Relaxed structures from a DFT study of one Pd atom on free-standing graphene with a six-atom hole (one ring)

They can include metastable forms and reference structures, such as a clean host or a free molecule. Learned potentials proposed many of the starting structures, and made any amorphous part.

A slab (C66Pd, net moment 1 μB), relaxed in r2SCAN+rVV10:
67
Lattice="14.7285 0 0 -7.3642 12.7552 0 0 0 14" pbc="T T F"
C 3.635 0.687 7.02
C 6.121 0.687 7.016
C 8.599 0.686 7.017
C 11.085 0.687 7.022
C 4.886 1.394 7.016
C 7.359 1.391 7.014
C 9.833 1.395 7.019
C 2.501 1.462 7.024
C 12.221 1.462 7.028
C 2.448 2.831 7.019
C 4.898 2.81 7.009
C 7.36 2.808 7.006
C 9.823 2.811 7.013
C 12.274 2.831 7.024
C -0.004 2.927 7.027
C 3.682 3.536 7.008
C 6.132 3.517 7
C 8.588 3.517 7.002
C 11.037 3.537 7.013
C -1.225 3.551 7.022
C 1.219 3.551 7.019
C 6.132 4.93 6.986
C 8.589 4.93 6.989
C -1.23 4.974 7.011
C 1.222 4.973 7.008
C 3.679 4.953 6.996
C 11.041 4.952 7.001
C 4.906 5.649 6.984
C 7.36 5.635 6.98
C -2.463 5.672 7.002
C -0.004 5.679 7.005
C 2.456 5.672 6.997
C 9.814 5.651 6.989
C 7.36 7.048 6.972
C -2.464 7.086 6.994
C -0.003 7.097 6.997
C 2.457 7.085 6.99
C 4.908 7.064 6.977
C 9.812 7.064 6.982
C -3.698 7.79 6.988
C -1.234 7.8 6.996
C 1.227 7.799 6.994
C 3.689 7.789 6.983
C 6.14 7.76 6.973
C 8.58 7.76 6.975
C -3.705 9.21 6.992
C -1.238 9.213 6.999
C 1.231 9.213 6.997
C 3.698 9.211 6.988
C 6.144 9.171 6.979
C 8.576 9.172 6.981
C -4.942 9.924 6.992
C -2.479 9.915 7
C -0.005 9.916 7.002
C 2.471 9.916 6.998
C 4.934 9.921 6.989
C 7.361 9.866 6.984
C -5.058 11.332 7.004
C -2.513 11.326 7.009
C -0.004 11.331 7.011
C 2.505 11.326 7.009
C 5.051 11.334 7.003
Pd 7.358 11.76 7.006
C -3.793 12.007 7.013
C -1.257 12.029 7.014
C 1.248 12.029 7.014
C 3.782 12.009 7.013

A slab (C66Pd), relaxed in r2SCAN+rVV10:
67
Lattice="14.7285 0 0 -7.3642 12.7552 0 0 0 14" pbc="T T F"
Pd 13.725 0.009 0.031
C 3.644 0.724 0.037
C 6.101 0.719 0.044
C 8.54 0.717 0.046
C 10.981 0.72 0.04
C 4.878 1.438 0.04
C 7.322 1.429 0.045
C 9.767 1.431 0.042
C 12.225 1.357 0.034
C 2.5 1.48 0.031
C 9.784 2.84 0.039
C 12.251 2.767 0.031
C -0.015 2.915 0.024
C 2.437 2.852 0.029
C 4.882 2.853 0.036
C 7.33 2.852 0.041
C -1.25 3.511 0.027
C 11.024 3.513 0.033
C 1.203 3.555 0.026
C 3.666 3.568 0.031
C 6.112 3.565 0.037
C 8.556 3.557 0.038
C -1.25 4.948 0.026
C 11.025 4.943 0.031
C 1.203 4.981 0.026
C 3.661 4.99 0.03
C 6.112 4.981 0.033
C 8.56 4.969 0.033
C -2.481 5.657 0.029
C -0.029 5.668 0.027
C 2.435 5.695 0.028
C 4.884 5.7 0.03
C 7.336 5.684 0.032
C 9.8 5.663 0.031
C -2.48 7.076 0.03
C -0.028 7.092 0.03
C 2.436 7.113 0.03
C 4.884 7.119 0.03
C 7.335 7.108 0.029
C 9.8 7.081 0.03
C -3.704 7.786 0.031
C -1.253 7.795 0.033
C 1.195 7.806 0.033
C 3.661 7.833 0.031
C 6.114 7.827 0.029
C 8.567 7.796 0.029
C -3.698 9.208 0.033
C -1.253 9.211 0.037
C 1.192 9.219 0.038
C 8.567 9.22 0.029
C 3.66 9.262 0.035
C 6.114 9.264 0.029
C -4.928 9.924 0.032
C -2.483 9.923 0.038
C -0.034 9.923 0.041
C 2.419 9.936 0.039
C 7.348 9.861 0.028
C 4.887 10.009 0.033
C -4.865 11.296 0.033
C -2.486 11.338 0.041
C -0.043 11.347 0.045
C 2.403 11.344 0.043
C 4.86 11.418 0.036
C -3.721 12.052 0.038
C -1.264 12.057 0.044
C 1.176 12.058 0.046
C 3.616 12.056 0.04

A slab (C66Pd, net moment 1 μB), relaxed in r2SCAN+rVV10:
67
Lattice="14.7285 0 0 -7.3642 12.7552 0 0 0 14" pbc="T T F"
C 3.638 0.699 7.003
C 6.124 0.699 7.01
C 8.602 0.698 7.01
C 11.087 0.699 7.003
C 4.889 1.407 7.005
C 7.361 1.403 7.008
C 9.836 1.407 7.004
C 2.503 1.474 6.993
C 12.224 1.474 6.993
C 2.45 2.844 6.988
C 4.9 2.823 7.001
C 7.363 2.821 7.006
C 9.825 2.823 7
C 12.277 2.843 6.988
C -0.001 2.94 6.979
C 3.684 3.548 6.995
C 6.134 3.529 7.005
C 8.591 3.529 7.004
C 11.04 3.549 6.994
C -1.223 3.563 6.982
C 1.221 3.563 6.982
C 6.134 4.942 7.008
C 8.591 4.942 7.007
C -1.227 4.986 6.987
C 1.225 4.985 6.988
C 3.682 4.965 6.998
C 11.044 4.965 6.998
C 7.362 5.647 7.012
C -2.46 5.684 6.996
C -0.002 5.692 6.99
C 2.459 5.685 6.996
C 4.908 5.662 7.007
C 9.817 5.663 7.006
C -2.461 7.098 7.004
C -0.001 7.11 7
C 2.46 7.097 7.005
C 4.911 7.077 7.013
C 7.363 7.06 7.018
C 9.815 7.076 7.013
C -3.695 7.803 7.012
C -1.232 7.812 7.006
C 1.23 7.811 7.006
C 3.692 7.802 7.012
C 6.143 7.772 7.019
C 8.583 7.772 7.019
C -3.703 9.222 7.017
C -1.236 9.225 7.013
C 1.234 9.225 7.013
C 3.701 9.223 7.017
C 6.147 9.183 7.021
C 8.579 9.184 7.021
C -4.94 9.936 7.019
C -2.476 9.927 7.016
C -0.002 9.928 7.015
C 2.474 9.928 7.016
C 4.937 9.933 7.019
C 7.364 9.878 7.021
C -5.055 11.344 7.015
C -2.511 11.338 7.015
C -0.002 11.344 7.016
C 2.508 11.339 7.015
C 5.054 11.346 7.015
Pd 7.362 11.772 7.012
C -3.79 12.02 7.012
C -1.254 12.042 7.014
C 1.25 12.041 7.014
C 3.785 12.021 7.011

A slab (C66Pd, net moment 1 μB), relaxed in r2SCAN+rVV10:
67
Lattice="14.7285 0 0 -7.3642 12.7552 0 0 0 14" pbc="T T F"
Pd 13.89 0.485 0.007
C 3.698 0.696 0.03
C 6.151 0.702 0.03
C 8.595 0.709 0.022
C 11.039 0.726 0.013
C 2.537 1.427 0.024
C 4.926 1.413 0.03
C 7.368 1.416 0.027
C 9.813 1.428 0.018
C 12.247 1.432 0.009
C -0.055 2.7 0.008
C 2.435 2.798 0.018
C 4.906 2.827 0.026
C 7.359 2.836 0.027
C 9.806 2.841 0.019
C 12.255 2.831 0.011
C -1.22 3.506 0.009
C 1.161 3.461 0.012
C 3.673 3.527 0.021
C 6.134 3.544 0.026
C 8.582 3.548 0.024
C 11.033 3.542 0.016
C -1.218 4.932 0.012
C 1.21 4.907 0.011
C 3.678 4.95 0.017
C 6.135 4.961 0.023
C 8.587 4.963 0.025
C 11.047 4.956 0.019
C 0.005 5.643 0.012
C 2.447 5.645 0.012
C -2.445 5.65 0.017
C 4.905 5.671 0.018
C 7.361 5.671 0.024
C 9.822 5.665 0.024
C -2.437 7.068 0.022
C 0.018 7.068 0.015
C 2.469 7.078 0.012
C 4.916 7.094 0.014
C 7.368 7.092 0.021
C 9.831 7.077 0.026
C -3.663 7.778 0.026
C -1.206 7.778 0.021
C 1.242 7.786 0.013
C 3.698 7.813 0.011
C 6.146 7.81 0.016
C 8.603 7.782 0.024
C -3.65 9.194 0.029
C -1.199 9.195 0.025
C 1.252 9.205 0.016
C 6.158 9.246 0.012
C 8.61 9.204 0.023
C 3.719 9.253 0.01
C 7.396 9.843 0.015
C -4.883 9.91 0.028
C -2.427 9.904 0.029
C 0.025 9.91 0.022
C 2.48 9.929 0.013
C 4.947 10.019 0.008
C -4.812 11.281 0.029
C -2.424 11.319 0.031
C 0.024 11.332 0.025
C 2.484 11.344 0.015
C 4.998 11.451 0.007
C -3.659 12.028 0.031
C -1.203 12.038 0.03
C 1.248 12.046 0.021
C 3.718 12.058 0.011

A slab (C66Pd, net moment 1 μB), relaxed in r2SCAN+rVV10:
67
Lattice="14.7285 0 0 -7.3642 12.7552 0 0 0 14" pbc="T T F"
C 3.698 0.718 7.001
C 6.153 0.707 6.999
C 8.605 0.697 6.998
C 11.075 0.685 6.998
C 12.352 1.289 6.999
C 4.932 1.426 6.999
C 7.378 1.413 6.999
C 9.839 1.4 6.999
C 2.547 1.464 7.003
C 12.305 2.722 7
C 2.476 2.835 7.001
C 4.931 2.84 6.999
C 7.382 2.834 6.999
C 9.836 2.814 6.999
C 0.026 2.9 7.001
C -1.212 3.495 7
C 1.239 3.539 7
C 3.706 3.549 6.999
C 6.158 3.55 6.998
C 8.608 3.538 6.999
C 11.075 3.49 6.999
C -1.225 4.932 7
C 11.056 4.93 7
C 1.232 4.96 6.998
C 3.695 4.967 6.998
C 6.151 4.966 6.998
C 8.6 4.957 6.999
C -2.456 5.648 7
C -0.005 5.65 6.999
C 2.46 5.667 6.998
C 4.917 5.675 6.998
C 7.373 5.677 6.999
C 9.826 5.665 7
C -2.465 7.071 7
C -0.01 7.072 6.998
C 2.45 7.077 6.997
C 4.911 7.093 6.998
C 7.362 7.102 6.999
C 9.804 7.098 7
C -3.695 7.794 7
C -1.238 7.782 6.999
C 1.213 7.779 6.998
C 3.674 7.787 6.997
C 6.138 7.812 6.998
C 8.567 7.836 7
C -3.698 9.217 7
C -1.238 9.2 6.999
C 1.21 9.195 6.998
C 3.66 9.202 6.998
C 6.135 9.237 6.998
C 8.519 9.283 7
C -4.938 9.946 7.001
C -2.467 9.916 7
C -0.015 9.907 6.998
C 2.433 9.902 6.998
C 4.881 9.911 6.998
C 7.301 10.045 6.999
C -4.835 11.318 7.002
C -2.446 11.331 7
C -0.004 11.328 6.998
C 2.44 11.314 6.998
C 4.873 11.312 6.998
C -3.676 12.048 7.001
C -1.222 12.042 6.999
C 1.221 12.033 6.998
C 3.664 12.017 6.998
Pd 6.514 12.259 6.999

A slab (C66Pd, net moment 1 μB), relaxed in r2SCAN+rVV10:
67
Lattice="14.7285 0 0 -7.3642 12.7552 0 0 0 14" pbc="T T F"
C 3.655 0.69 7.014
C 6.126 0.702 7.009
C 8.577 0.71 6.998
C 11.033 0.72 6.988
C 2.376 1.297 7.011
C 4.89 1.404 7.012
C 7.349 1.416 7.004
C 9.797 1.429 6.992
C 12.186 1.467 6.984
C 2.427 2.729 7.008
C 4.894 2.819 7.011
C 7.349 2.838 7.004
C 9.8 2.844 6.993
C 12.256 2.838 6.986
C -0.022 2.904 6.994
C -1.236 3.544 6.989
C 1.215 3.502 7.002
C 3.654 3.495 7.01
C 6.122 3.542 7.009
C 8.572 3.553 7
C 11.024 3.554 6.99
C 1.228 4.938 7.002
C 3.675 4.935 7.01
C -1.229 4.966 6.994
C 6.132 4.962 7.01
C 8.58 4.97 7.003
C 11.036 4.97 6.996
C -2.458 5.671 6.997
C 0.005 5.656 6.999
C 2.458 5.654 7.007
C 4.905 5.67 7.011
C 7.356 5.68 7.009
C 9.811 5.68 7.002
C -2.448 7.083 7.003
C 0.012 7.077 7.003
C 2.468 7.077 7.006
C 4.927 7.103 7.011
C 7.369 7.105 7.011
C 9.818 7.097 7.008
C -3.674 7.792 7.008
C -1.213 7.785 7.004
C 1.239 7.787 7.005
C 3.695 7.798 7.008
C 6.163 7.841 7.012
C 8.592 7.816 7.012
C -3.66 9.206 7.012
C -1.209 9.2 7.008
C 1.24 9.204 7.004
C 3.7 9.221 7.005
C 8.593 9.242 7.014
C 6.213 9.287 7.01
C -4.881 9.917 7.015
C -2.433 9.907 7.012
C 0.015 9.912 7.006
C 2.468 9.921 7.002
C 4.938 9.95 7.005
C 7.428 10.047 7.013
C -4.873 11.316 7.016
C -2.439 11.32 7.013
C 0.005 11.332 7.005
C 2.448 11.335 6.998
C 4.836 11.32 6.998
C -3.666 12.022 7.015
C -1.222 12.039 7.009
C 1.223 12.046 7
C 3.676 12.052 6.993
Pd -6.516 12.264 7.012
